Relaxed surfaces of ScNb11N20 (Pm)

Miller indices refer to the conventional cell with roughly a = 7.7 Å, b = 10.4 Å, c = 5.5 Å, beta = 110.5°. A slab's termination, or an adsorbate's site, needn't be the most stable one. Unless it was free, the lattice is the bulk crystal's, which may come from another functional.

A (100) slab (40 N, 22 Nb and 2 Sc atoms), relaxed in r2SCAN with the first 28 atoms held:
64
Lattice="5.5152 0 0 0 10.3844 0 0 0 29.3886" pbc="T T F"
Nb 0.166 1.942 11.691
Nb 0.166 8.442 11.691
N 0.981 3.838 12.036
N 0.981 6.546 12.036
N 1.902 1.364 12.358
N 1.902 9.02 12.358
Nb 2.713 3.23 12.662
Nb 2.713 7.154 12.662
Nb 3.392 0 12.918
N 3.69 5.192 13.025
N 4.383 1.874 13.282
N 4.383 8.51 13.282
N 2.62 3.378 14.694
N 2.62 7.007 14.694
N 3.454 0 14.919
Nb 3.656 5.192 15.094
Nb 4.299 1.955 15.337
Nb 4.299 8.43 15.337
N 5.145 3.874 15.618
N 5.145 6.51 15.618
N 0.51 1.441 15.966
N 0.51 8.944 15.966
Nb 1.325 3.209 16.273
Nb 1.325 7.176 16.273
Sc 2.014 0 16.532
N 2.394 5.192 16.677
N 3.096 1.879 16.944
N 3.096 8.506 16.944
N 0.304 6.963 7.397
N 0.876 10.284 7.61
N 2.327 3.546 7.811
Nb 1.228 5.309 8.12
Nb 1.476 8.496 8.1
Nb 1.597 1.691 8.204
N 3.438 8.774 8.368
N 2.547 6.268 8.869
Nb 4.312 7.177 8.949
N 3.139 1.36 9.118
Nb 4.007 3.23 9.176
Sc 4.743 10.337 9.227
N 5.28 5.009 9.371
N 0.18 2.016 9.503
N 0.386 8.49 9.66
N 3.83 3.438 10.984
N 4.062 7.004 10.997
N 4.805 0.013 11.362
Nb 5.063 5.274 11.527
N 1.184 3.444 18.32
N 1.188 6.922 18.333
N 1.919 0.004 18.61
Nb 2.421 5.205 18.612
Nb 2.933 2.009 18.954
Nb 2.906 8.368 18.953
N 3.706 3.809 19.411
N 3.708 6.566 19.365
N 4.648 1.324 19.504
N 4.641 9.038 19.535
Nb 0.081 3.04 19.84
Nb 0.061 7.349 19.875
Nb 0.734 0.003 20.011
N 1.499 1.803 20.575
N 1.513 8.584 20.562
N 0.361 4.966 20.917
N 5.474 5.865 21.551

A (100) slab (40 N, 22 Nb and 2 Sc atoms), relaxed in r2SCAN with the first 28 atoms held:
64
Lattice="5.5152 0 0 0 10.3844 0 0 0 27.9767" pbc="T T F"
N 4.78 0 11.458
Nb 5.027 5.192 11.455
Nb 0.166 1.942 11.691
Nb 0.166 8.442 11.691
N 0.981 3.838 12.036
N 0.981 6.546 12.036
N 1.902 1.364 12.358
N 1.902 9.02 12.358
Nb 2.713 3.23 12.662
Nb 2.713 7.154 12.662
Nb 3.392 0 12.918
N 3.69 5.192 13.025
N 4.383 1.874 13.282
N 4.383 8.51 13.282
N 2.62 3.378 14.694
N 2.62 7.007 14.694
N 3.454 0 14.919
Nb 3.656 5.192 15.094
Nb 4.299 1.955 15.337
Nb 4.299 8.43 15.337
N 5.145 3.874 15.618
N 5.145 6.51 15.618
N 0.51 1.441 15.966
N 0.51 8.944 15.966
Nb 1.325 3.209 16.273
Nb 1.325 7.176 16.273
Sc 2.014 0 16.532
N 2.394 5.192 16.677
N 0.27 3.33 7.357
N 0.27 7.054 7.357
N 0.576 0 7.484
Nb 0.905 5.192 7.884
Nb 1.269 1.735 8.002
Nb 1.269 8.649 8.002
N 2.842 4.542 8.287
N 2.842 5.842 8.287
N 3.176 1.675 8.479
N 3.176 8.71 8.479
Nb 4.286 3.158 8.984
Nb 4.286 7.227 8.984
Sc 4.53 0 9.291
N 5.378 5.192 9.405
N 0.284 1.774 9.62
N 0.284 8.61 9.62
N 3.995 3.397 10.934
N 3.995 6.987 10.934
N 3.114 1.898 16.977
N 3.114 8.487 16.977
N 1.167 3.362 18.286
N 1.167 7.022 18.286
N 1.931 0 18.634
Nb 2.362 5.192 18.788
Nb 2.978 1.972 19.014
Nb 2.978 8.412 19.014
N 3.729 3.838 19.397
N 3.729 6.546 19.397
N 4.637 1.335 19.617
N 4.637 9.05 19.617
Nb 0.154 3.257 19.833
Nb 0.154 7.127 19.833
Nb 0.724 0 20.047
N 0.857 5.192 20.223
N 1.489 1.831 20.562
N 1.489 8.554 20.562

A (40-1) slab (120 N, 66 Nb and 6 Sc atoms), relaxed in r2SCAN with the first 64 atoms held:
192
Lattice="10.3844 0 0 0 20.6576 0 0 0 24.7328" pbc="T T F"
N 0 7.459 11.318
N 1.874 2.026 11.404
N 8.51 2.026 11.404
N 5.192 2.765 11.402
Nb 0 3.082 11.398
Nb 3.23 3.807 11.4
Nb 7.154 3.807 11.4
N 1.364 4.674 11.4
N 9.02 4.674 11.4
N 3.838 5.649 11.378
N 6.546 5.649 11.378
Nb 1.942 6.533 11.416
Nb 8.442 6.533 11.416
Nb 5.192 7.229 11.408
N 3.385 8.343 11.401
N 7 8.343 11.401
N 1.879 12.275 11.392
N 8.506 12.275 11.392
N 5.192 13.026 11.396
Sc 0 13.433 11.398
Nb 3.209 14.168 11.399
Nb 7.176 14.168 11.399
N 1.441 15.039 11.401
N 8.944 15.039 11.401
N 3.874 15.985 11.418
N 6.51 15.985 11.418
Nb 1.955 16.877 11.385
Nb 8.43 16.877 11.385
Nb 5.192 17.564 11.387
N 3.378 18.674 11.398
N 7.007 18.674 11.398
N 0 17.814 11.48
N 3.838 0.484 13.312
N 6.546 0.484 13.312
Nb 1.942 1.368 13.35
Nb 8.442 1.368 13.35
Nb 5.192 2.064 13.342
N 0 2.294 13.252
N 3.385 3.178 13.335
N 7 3.178 13.335
N 1.879 7.11 13.326
N 8.506 7.11 13.326
N 5.192 7.861 13.33
Sc 0 8.268 13.332
Nb 3.209 9.004 13.334
Nb 7.176 9.004 13.334
N 1.441 9.874 13.335
N 8.944 9.874 13.335
Nb 1.955 11.712 13.319
Nb 8.43 11.712 13.319
Nb 5.192 12.399 13.321
N 3.378 13.509 13.332
N 7.007 13.509 13.332
N 1.874 17.519 13.338
N 8.51 17.519 13.338
N 5.192 18.258 13.336
Nb 0 18.574 13.332
Nb 3.23 19.3 13.334
Nb 7.154 19.3 13.334
N 1.364 20.167 13.334
N 9.02 20.167 13.334
N 3.874 10.82 13.352
N 6.51 10.82 13.352
N 0 12.649 13.415
N 4.579 5.399 7.146
N 5.805 5.399 7.146
N 1.801 4.933 7.3
N 8.583 4.933 7.3
N 4.577 15.681 7.256
N 5.808 15.681 7.256
N 3.353 8.144 7.394
N 7.032 8.144 7.394
N 1.725 12.443 7.408
N 8.66 12.443 7.408
N 1.715 15.13 7.358
N 8.669 15.13 7.358
N 0 17.85 7.352
N 3.333 18.429 7.401
N 7.052 18.429 7.401
N 1.851 2.146 7.472
N 8.534 2.146 7.472
N 5.192 2.691 7.542
N 0 7.625 7.464
N 5.192 13.029 7.533
Sc 0 3.345 7.622
Nb 3.201 3.472 7.593
Nb 7.183 3.472 7.593
Nb 1.806 6.83 7.571
Nb 8.578 6.83 7.571
Nb 5.192 7.39 7.636
Nb 3.172 13.753 7.574
Nb 7.213 13.753 7.574
Nb 1.776 17.112 7.6
Nb 8.608 17.112 7.6
Nb 0 13.49 7.659
Nb 5.192 17.699 7.653
N 3.841 0.482 9.407
N 6.543 0.482 9.407
Nb 1.915 1.42 9.437
Nb 8.469 1.42 9.437
Nb 5.192 2 9.43
N 3.346 3.229 9.444
N 7.038 3.229 9.444
N 1.833 7.155 9.428
N 8.552 7.155 9.428
N 5.192 7.855 9.43
N 3.801 10.797 9.41
N 6.584 10.797 9.41
N 0 12.86 9.389
N 3.327 13.515 9.423
N 7.057 13.515 9.423
N 1.824 17.427 9.432
N 8.561 17.427 9.432
N 5.192 18.158 9.432
Nb 3.16 19.336 9.436
Nb 7.224 19.336 9.436
N 1.433 20.223 9.443
N 8.951 20.223 9.443
N 0 2.444 9.476
Nb 3.185 8.96 9.474
Nb 7.199 8.96 9.474
N 1.364 9.841 9.509
N 9.02 9.841 9.509
Nb 1.951 11.707 9.526
Nb 8.434 11.707 9.526
Nb 5.192 12.351 9.46
Sc 0 18.653 9.542
Nb 0 8.284 9.55
Sc 0 3.16 15.22
N 0 17.913 15.237
N 1.834 1.918 15.279
N 8.551 1.918 15.279
N 5.192 2.6 15.291
Nb 3.169 3.85 15.34
Nb 7.215 3.85 15.34
N 1.448 4.714 15.343
N 8.937 4.714 15.343
Nb 1.983 6.573 15.345
Nb 8.401 6.573 15.345
N 0 7.552 15.287
N 3.356 8.4 15.263
N 7.028 8.4 15.263
N 1.904 12.305 15.281
N 8.481 12.305 15.281
N 5.192 12.93 15.253
Nb 0 13.393 15.336
N 3.79 15.996 15.299
N 6.595 15.996 15.299
Nb 1.9 16.845 15.326
Nb 8.484 16.845 15.326
Nb 5.192 17.455 15.327
N 3.345 18.749 15.28
N 7.039 18.749 15.28
N 3.859 5.649 15.398
N 6.525 5.649 15.398
Nb 5.192 7.243 15.378
Nb 3.232 14.116 15.399
Nb 7.153 14.116 15.399
N 1.362 14.981 15.36
N 9.022 14.981 15.36
Nb 0 8.254 17.009
N 1.336 9.898 17.025
N 9.049 9.898 17.025
Nb 1.787 1.621 17.141
Nb 8.598 1.621 17.141
Nb 5.192 2.185 17.089
Nb 3.213 8.925 17.088
Nb 7.171 8.925 17.088
Nb 1.941 11.698 17.085
Nb 8.443 11.698 17.085
Nb 5.192 12.381 17.077
Sc 0 18.827 17.101
Nb 3.181 18.942 17.131
Nb 7.204 18.942 17.131
N 5.192 8.054 17.162
N 0 12.557 17.192
N 3.507 13.449 17.227
N 6.878 13.449 17.227
N 1.846 17.586 17.239
N 8.539 17.586 17.239
N 5.192 18.141 17.175
N 3.35 2.96 17.316
N 7.035 2.96 17.316
N 1.808 7.32 17.256
N 8.576 7.32 17.256
N 0 2.362 17.353
N 1.782 20.362 17.429
N 8.602 20.362 17.429
N 3.764 10.773 17.48
N 6.62 10.773 17.48
N 4.579 0.195 17.601
N 5.805 0.195 17.601
